Relaxed structures: Pm-3m YAg(100) on Fm-3m HfN(100)

4 cells of YAg(100) on 5 of HfN(100), with [001] along [01-3]; the film is strained by −1.1% and −1.1% in the plane and +1.3% along its normal. The learned potential PET-MAD placed the film on the substrate, for up to three pairs of terminations. DFT then relaxed up to 6 Å on each side of the interface, with the rest of the substrate held and the rest of the film rigid, and the same atoms of each slab alone.

The interface (16 Ag, 30 Hf, 30 N and 16 Y atoms), relaxed in r2SCAN+rVV10:
92
Lattice="3.192 6.3839 0 -6.3839 3.192 0 0 0 40.32" pbc="T T F"
N -6.377 3.192 6.726
N -3.185 3.192 6.726
N 0.007 3.192 6.726
N -3.185 6.384 6.726
N 0.007 6.384 6.726
Hf -1.591 1.596 6.927
Hf -4.783 4.788 6.927
Hf -1.591 4.788 6.927
Hf 1.601 4.788 6.927
Hf -1.591 7.98 6.927
N -1.592 1.595 9.065
Hf -6.382 3.191 9.087
Hf -3.19 3.191 9.087
Hf 0.002 3.191 9.087
N -4.784 4.787 9.065
N -1.592 4.787 9.065
N 1.6 4.787 9.065
Hf -3.19 6.383 9.087
Hf 0.002 6.383 9.087
N -1.592 7.979 9.065
N 0 0 11.338
Hf -1.596 1.596 11.338
N -3.192 3.192 11.338
N 0 3.192 11.338
Hf -4.788 4.788 11.338
Hf -1.596 4.788 11.338
Hf 1.596 4.788 11.338
N -3.192 6.384 11.338
N 0 6.384 11.338
Hf -1.596 7.98 11.338
N -1.596 1.596 13.558
Hf -6.379 3.192 13.606
Hf -3.197 3.192 13.606
Hf 0 3.197 13.606
N -4.785 4.789 13.593
N -1.597 4.791 13.593
N 1.597 4.785 13.593
Hf -3.192 6.384 13.608
Hf 0 6.379 13.606
N -1.599 7.979 13.593
Hf -1.596 1.596 15.825
N -6.377 3.192 15.886
N -3.199 3.192 15.885
N 0 3.199 15.885
Hf -4.787 4.8 15.882
Hf -1.608 4.789 15.882
Hf 1.608 4.787 15.881
N -3.192 6.384 15.916
N 0 6.377 15.886
Hf -1.597 7.968 15.881
N -1.596 1.596 18.042
Hf -6.37 3.196 18.11
Hf -3.207 3.189 18.11
Hf -0.003 3.207 18.11
N -1.614 4.747 18.129
N -4.829 4.806 18.129
N 1.614 4.829 18.13
Hf 0.004 6.37 18.11
N -1.555 7.962 18.129
Hf -3.192 6.384 18.2
Y -1.719 4.418 20.706
Y -5.155 4.909 20.706
Y 1.716 5.156 20.71
Y -1.225 7.858 20.709
Ag -1.611 1.588 22.565
Ag -3.193 6.395 22.671
Ag -4.82 3.192 23.047
Ag -0.019 4.816 23.047
Y 0.769 2.416 24.502
Y -2.424 3.987 24.502
Y 2.382 5.605 24.517
Y -0.806 7.186 24.517
Ag -1.616 1.607 26.3
Ag -4.808 3.203 26.3
Ag -0.02 4.799 26.3
Ag -3.212 6.395 26.3
Y 0.778 2.405 28.13
Y -2.414 4.001 28.13
Y 2.374 5.597 28.13
Y -0.818 7.193 28.13
Ag -1.614 1.611 29.934
Ag -4.806 3.207 29.934
Ag -0.018 4.803 29.934
Ag -3.21 6.399 29.934
Y 0.778 2.403 31.779
Y -2.414 3.999 31.779
Y 2.374 5.595 31.779
Y -0.818 7.191 31.779
Ag -1.615 1.609 33.524
Ag -4.807 3.205 33.524
Ag -0.019 4.801 33.524
Ag -3.211 6.397 33.524

The strained slab of Pm-3m YAg(100) alone (16 Ag and 16 Y atoms), relaxed in r2SCAN+rVV10:
32
Lattice="3.192 6.3839 0 -6.3839 3.192 0 0 0 25.92" pbc="T T F"
Y 0.78 2.406 6.73
Y -2.412 4.002 6.73
Y 2.376 5.598 6.73
Y -0.816 7.194 6.73
Ag -1.615 1.608 8.385
Ag -4.807 3.204 8.385
Ag -0.019 4.8 8.385
Ag -3.211 6.396 8.385
Y 0.779 2.405 10.233
Y -2.413 4.001 10.233
Y 2.375 5.597 10.233
Y -0.817 7.193 10.233
Ag -1.616 1.607 12.046
Ag -4.808 3.203 12.046
Ag -0.02 4.799 12.046
Ag -3.212 6.395 12.046
Y 0.778 2.405 13.875
Y -2.414 4.001 13.875
Y 2.374 5.597 13.875
Y -0.818 7.193 13.875
Ag -1.614 1.611 15.679
Ag -4.806 3.207 15.679
Ag -0.018 4.803 15.679
Ag -3.21 6.399 15.679
Y 0.778 2.403 17.524
Y -2.414 3.999 17.524
Y 2.374 5.595 17.524
Y -0.818 7.191 17.524
Ag -1.615 1.609 19.27
Ag -4.807 3.205 19.27
Ag -0.019 4.801 19.27
Ag -3.211 6.397 19.27

The interface (16 Ag, 30 Hf, 30 N and 16 Y atoms), relaxed in r2SCAN+rVV10:
92
Lattice="3.192 6.3839 0 -6.3839 3.192 0 0 0 40.32" pbc="T T F"
N -6.377 3.192 7.006
N -3.185 3.192 7.006
N 0.007 3.192 7.006
N -3.185 6.384 7.006
N 0.007 6.384 7.006
Hf -1.591 1.596 7.207
Hf -4.783 4.788 7.207
Hf -1.591 4.788 7.207
Hf 1.601 4.788 7.207
Hf -1.591 7.98 7.207
N -1.592 1.595 9.345
N -4.784 4.787 9.345
N -1.592 4.787 9.345
N 1.6 4.787 9.345
N -1.592 7.979 9.345
Hf -6.382 3.191 9.366
Hf -3.19 3.191 9.366
Hf 0.002 3.191 9.366
Hf -3.19 6.383 9.366
Hf 0.002 6.383 9.366
N 0 0 11.618
Hf -1.596 1.596 11.618
N -3.192 3.192 11.618
N 0 3.192 11.618
Hf -4.788 4.788 11.618
Hf -1.596 4.788 11.618
Hf 1.596 4.788 11.618
N -3.192 6.384 11.618
N 0 6.384 11.618
Hf -1.596 7.98 11.618
N -4.792 4.788 13.842
N -1.597 4.784 13.842
N 1.596 4.792 13.842
N -1.593 7.98 13.842
N -1.596 1.596 13.855
Hf -3.193 3.196 13.898
Hf 0.003 3.192 13.899
Hf -3.192 6.384 13.901
Hf -0.004 6.384 13.898
Hf -3.192 9.573 13.899
Hf -1.597 1.597 16.136
Hf -4.777 4.789 16.127
Hf -1.598 4.8 16.127
Hf 1.597 4.777 16.126
Hf -1.608 7.979 16.127
N -0.005 0.005 16.214
N -3.189 3.187 16.215
N -0.006 3.188 16.214
N -3.193 6.384 16.233
N 0.005 6.388 16.214
N -4.795 4.774 18.31
N -1.583 4.781 18.309
N 1.582 4.795 18.31
N -1.59 7.993 18.31
N -1.596 1.597 18.393
Hf -6.365 3.221 18.462
Hf -3.213 3.163 18.466
Hf -0.029 3.212 18.464
Hf -3.193 6.385 18.508
Hf 0.029 6.364 18.465
Ag -2.48 4.457 20.911
Ag 2.504 5.149 20.924
Ag -5.125 5.697 20.919
Ag -1.242 7.096 20.916
Y -1.589 1.607 21.679
Y -4.777 3.206 22.473
Y 0.01 4.798 22.473
Y -3.179 6.393 23.019
Ag 0.487 2.285 24.144
Ag -2.263 3.679 24.144
Ag 2.284 5.917 24.143
Ag -0.465 7.314 24.141
Y -1.586 1.606 26.12
Y -4.778 3.202 26.12
Y 0.01 4.798 26.12
Y -3.182 6.394 26.12
Ag 0.808 2.404 27.949
Ag -2.384 4 27.949
Ag 2.404 5.596 27.949
Ag -0.788 7.192 27.949
Y -1.585 1.605 29.768
Y -4.777 3.201 29.768
Y 0.011 4.797 29.768
Y -3.181 6.393 29.768
Ag 0.81 2.408 31.654
Ag -2.382 4.004 31.654
Ag 2.406 5.6 31.654
Ag -0.786 7.196 31.654
Y -1.582 1.61 33.345
Y -4.774 3.206 33.345
Y 0.014 4.802 33.345
Y -3.178 6.398 33.345

The strained slab of Pm-3m YAg(100) alone (16 Ag and 16 Y atoms), relaxed in r2SCAN+rVV10:
32
Lattice="3.192 6.3839 0 -6.3839 3.192 0 0 0 25.92" pbc="T T F"
Ag 1.098 2.511 6.672
Ag -2.485 4.303 6.673
Ag 2.499 5.313 6.674
Ag -1.084 7.104 6.675
Y -1.589 1.615 8.203
Y -4.781 3.211 8.41
Y 0.006 4.807 8.41
Y -3.186 6.403 8.656
Ag 0.665 2.365 10.226
Ag -2.341 3.869 10.225
Ag 2.354 5.744 10.224
Ag -0.652 7.247 10.224
Y -1.59 1.613 12.043
Y -4.782 3.209 12.043
Y 0.006 4.805 12.043
Y -3.186 6.401 12.043
Ag 0.804 2.411 13.871
Ag -2.388 4.007 13.871
Ag 2.4 5.603 13.871
Ag -0.792 7.199 13.871
Y -1.589 1.612 15.691
Y -4.781 3.208 15.691
Y 0.007 4.804 15.691
Y -3.185 6.4 15.691
Ag 0.806 2.415 17.577
Ag -2.386 4.011 17.577
Ag 2.402 5.607 17.577
Ag -0.79 7.203 17.577
Y -1.585 1.617 19.267
Y -4.777 3.213 19.267
Y 0.011 4.809 19.267
Y -3.181 6.405 19.267
